Relaxed structures: P6/mmm VB2(10-11) on Pnma GeSe(100)

6 cells of VB2(10-11) on 4 of GeSe(100), with [1-210] along [011]; the film is strained by +1.9% and −4.4% in the plane and +0.7% along its normal. The learned potential PET-MAD placed the film on the substrate, for up to three pairs of terminations. DFT then relaxed up to 6 Å on each side of the interface, with the rest of the substrate held and the rest of the film rigid, and the same atoms of each slab alone.

The interface (72 B, 40 Ge, 40 Se and 36 V atoms), relaxed in r2SCAN+rVV10:
188
Lattice="3.7854 4.5711 0 -7.5709 9.1422 0 0 0 51.2" pbc="T T F"
Ge -0.952 2.819 6.783
Ge -4.737 7.391 6.783
Ge -0.952 7.39 6.783
Ge -4.737 11.962 6.783
Se -2.842 4.536 6.995
Se 0.943 4.536 6.995
Se -6.628 9.107 6.995
Se -2.842 9.107 6.995
Se -0.948 2.262 9.256
Se -4.734 6.833 9.256
Se -0.948 6.833 9.256
Se -4.734 11.404 9.256
Ge -2.841 5.123 9.472
Ge 0.944 5.123 9.472
Ge -6.627 9.694 9.472
Ge -2.842 9.694 9.472
Ge -0.946 4.04 12.299
Ge 2.839 4.04 12.299
Ge -4.732 8.611 12.299
Ge -0.946 8.611 12.299
Se 0.946 2.337 12.567
Se -2.839 6.908 12.567
Se 0.946 6.908 12.567
Se -2.839 11.479 12.567
Se -0.946 4.623 14.796
Se 2.839 4.623 14.796
Se -4.732 9.194 14.796
Se -0.946 9.194 14.796
Ge 0.946 1.754 15.063
Ge -2.839 6.325 15.063
Ge 0.946 6.325 15.063
Ge -2.839 10.896 15.063
Ge -0.946 2.817 17.751
Ge -4.732 7.388 17.751
Ge -0.946 7.388 17.751
Ge -4.732 11.959 17.751
Se -2.839 4.519 18.019
Se 0.946 4.519 18.019
Se -6.625 9.091 18.019
Se -2.839 9.091 18.019
Se -0.946 2.234 20.248
Se -4.732 6.805 20.248
Se -0.946 6.805 20.248
Se -4.732 11.376 20.248
Ge -2.839 5.103 20.516
Ge 0.946 5.102 20.516
Ge -6.625 9.674 20.516
Ge -2.839 9.674 20.516
Ge -0.946 4.04 23.204
Ge 2.839 4.04 23.204
Ge -4.732 8.611 23.204
Ge -0.946 8.611 23.204
Se 0.946 2.337 23.471
Se -2.839 6.908 23.471
Se 0.946 6.908 23.471
Se -2.839 11.479 23.471
Se -0.946 4.623 25.7
Se 2.839 4.623 25.7
Se -4.732 9.194 25.7
Se -0.946 9.194 25.7
Ge 0.946 1.754 25.968
Ge -2.839 6.325 25.968
Ge 0.946 6.325 25.968
Ge -2.839 10.896 25.968
Ge -4.428 7.718 28.244
Ge -1.167 2.965 28.383
Se 1.002 4.327 28.565
Ge -4.423 11.803 28.863
Se -2.713 4.847 29.039
Ge -0.74 7.747 29.098
Se -6.433 8.949 29.23
Se -2.731 9.24 29.162
Se -1.218 2.142 30.884
Ge 1.036 4.808 30.893
Se -5.223 11.975 31.526
Ge -6.807 10.023 31.786
Se -0.633 7.552 31.925
Ge -1.1 5.169 32.102
Se -4.164 6.739 32.315
Ge -3.381 9.946 32.426
B -1.414 8.183 33.817
B 0.449 4.419 33.932
B -3.257 5.867 33.852
B -1.441 2.139 33.952
B -5.2 9.73 33.962
B -3.326 12.034 34.001
V 2.132 2.9 34.329
V 0.24 0.605 34.364
B -0.043 2.874 34.407
V -1.665 4.402 34.407
B 1.857 5.166 34.371
V 0.232 6.71 34.356
V -3.579 8.206 34.395
V -1.681 10.527 34.367
B -5.741 8.226 34.518
B -0.07 8.981 34.532
B -1.96 6.713 34.563
B -3.849 10.519 34.592
B 0.725 2.16 35.876
B 2.612 4.441 35.873
B -1.162 5.958 35.908
B -4.947 7.474 35.907
B 0.717 8.244 35.914
B -3.052 9.759 35.939
V 0.458 4.449 36.24
V -1.438 2.163 36.263
V -3.321 5.955 36.273
V -1.444 8.258 36.287
V -5.216 9.783 36.258
V -3.331 12.05 36.267
B 0.185 0.643 36.566
B 2.075 2.933 36.572
B -1.705 4.445 36.594
B 0.19 6.732 36.586
B -3.597 8.251 36.596
B -1.698 10.539 36.593
B -0.889 3.685 37.887
B 1.004 5.967 37.887
B -2.787 7.494 37.898
B -6.573 9.023 37.886
B -0.892 9.782 37.9
B -4.683 11.308 37.888
V 0.727 2.169 38.225
V 2.623 4.459 38.226
V -1.161 5.969 38.233
V -4.955 7.512 38.231
V 0.731 8.256 38.242
V -3.058 9.793 38.242
B -1.43 2.177 38.548
B 0.462 4.463 38.548
B -3.323 5.987 38.548
B -1.43 8.272 38.548
B -5.216 9.796 38.548
B -3.323 12.081 38.548
B -0.63 1.414 39.86
B 1.263 3.699 39.86
B -2.523 5.223 39.86
B -0.63 7.508 39.86
B -4.415 9.032 39.86
B -2.523 11.318 39.86
V -0.9 3.704 40.19
V 0.992 5.989 40.19
V -2.793 7.513 40.19
V -6.579 9.037 40.19
V -0.9 9.799 40.19
V -4.686 11.322 40.19
B 0.719 2.194 40.516
B -3.067 3.718 40.516
B 2.611 4.479 40.516
B -1.174 6.003 40.516
B -4.959 7.527 40.516
B -3.067 9.812 40.516
B -2.267 2.958 41.829
B -0.374 5.243 41.829
B -4.16 6.767 41.829
B -2.267 9.052 41.829
B -6.052 10.576 41.829
B -4.16 12.862 41.829
V -0.645 1.438 42.12
V 1.248 3.724 42.12
V -2.537 5.247 42.12
V -0.645 7.533 42.12
V -4.43 9.057 42.12
V -2.537 11.342 42.12
B -0.91 3.728 42.498
B 0.983 6.013 42.498
B -2.803 7.537 42.498
B -6.588 9.061 42.498
B -0.91 9.823 42.498
B -4.695 11.346 42.498
V -2.33 3.011 44
B -0.157 3.017 44.003
V -0.437 5.297 44
B 1.735 5.303 44.003
V -4.222 6.821 44
B -2.05 6.826 44.003
B -5.836 8.35 44.003
V -2.33 9.106 44
B -0.158 9.112 44.003
V -6.115 10.63 44
B -3.943 10.636 44.003
V -4.222 12.915 44
B -0.64 1.465 44.441
B 1.253 3.75 44.441
B -2.532 5.274 44.441
B -0.64 7.56 44.441
B -4.425 9.083 44.441
B -2.532 11.369 44.441

The strained slab of P6/mmm VB2(10-11) alone (72 B and 36 V atoms), relaxed in r2SCAN+rVV10:
108
Lattice="3.7854 4.5711 0 -7.5709 9.1422 0 0 0 24" pbc="T T F"
B -1.437 2.104 6.774
B 0.456 4.39 6.774
B -3.33 5.913 6.774
B -1.437 8.199 6.774
B -5.223 9.723 6.774
B -3.33 12.008 6.774
V 0.242 0.573 7.199
B -0.029 2.84 7.154
V 2.135 2.858 7.199
V -1.65 4.382 7.199
B 1.864 5.126 7.154
B -1.922 6.649 7.154
V 0.242 6.668 7.199
B -5.707 8.173 7.154
V -3.543 8.191 7.199
B -0.029 8.935 7.154
B -3.815 10.459 7.154
V -1.651 10.477 7.199
B 0.718 2.137 8.691
B 2.611 4.423 8.691
B -1.175 5.947 8.691
B -4.96 7.47 8.691
B 0.718 8.232 8.691
B -3.067 9.756 8.691
V -1.437 2.137 9.065
V 0.456 4.423 9.065
V -3.33 5.946 9.065
V -1.437 8.232 9.065
V -5.222 9.756 9.065
V -3.33 12.041 9.065
B 0.187 0.618 9.373
B 2.079 2.904 9.373
B -1.706 4.428 9.373
B 0.187 6.713 9.373
B -3.599 8.237 9.373
B -1.706 10.522 9.373
B -0.894 3.666 10.681
B 0.999 5.952 10.681
B -2.786 7.475 10.681
B -6.572 8.999 10.681
B -0.894 9.761 10.681
B -4.679 11.285 10.681
V 0.728 2.148 11.025
V 2.621 4.433 11.025
V -1.165 5.957 11.025
V -4.95 7.481 11.025
V 0.728 8.242 11.025
V -3.058 9.766 11.025
B -1.431 2.157 11.34
B 0.461 4.443 11.34
B -3.324 5.966 11.34
B -1.431 8.252 11.34
B -5.217 9.776 11.34
B -3.324 12.061 11.34
B -0.631 1.394 12.651
B 1.262 3.679 12.651
B -2.523 5.203 12.651
B -0.631 7.488 12.651
B -4.416 9.012 12.651
B -2.523 11.298 12.651
V -0.901 3.684 12.982
V 0.991 5.969 12.982
V -2.794 7.493 12.982
V -6.579 9.017 12.982
V -0.901 9.779 12.982
V -4.687 11.303 12.982
B 0.718 2.174 13.307
B 2.61 4.459 13.307
B -1.175 5.983 13.307
B -4.96 7.507 13.307
B 0.718 8.269 13.307
B -3.068 9.793 13.307
B -2.268 2.938 14.62
B -0.375 5.223 14.62
B -4.161 6.747 14.62
B -2.268 9.032 14.62
B -6.053 10.556 14.62
B -4.161 12.842 14.62
V -0.646 1.418 14.911
V 1.247 3.704 14.911
V -2.538 5.228 14.911
V -0.646 7.513 14.911
V -4.431 9.037 14.911
V -2.538 11.322 14.911
B -0.911 3.708 15.289
B 0.982 5.993 15.289
B -2.803 7.517 15.289
B -6.589 9.041 15.289
B -0.911 9.803 15.289
B -4.696 11.326 15.289
V -2.331 2.991 16.791
B -0.158 2.997 16.794
V -0.438 5.277 16.791
B 1.734 5.283 16.794
V -4.223 6.801 16.791
B -2.051 6.806 16.794
B -5.837 8.33 16.794
V -2.331 9.086 16.791
B -0.158 9.092 16.794
V -6.116 10.61 16.791
B -3.944 10.616 16.794
V -4.223 12.895 16.791
B -0.641 1.445 17.233
B 1.252 3.73 17.233
B -2.533 5.254 17.233
B -0.641 7.54 17.233
B -4.426 9.063 17.233
B -2.533 11.349 17.233
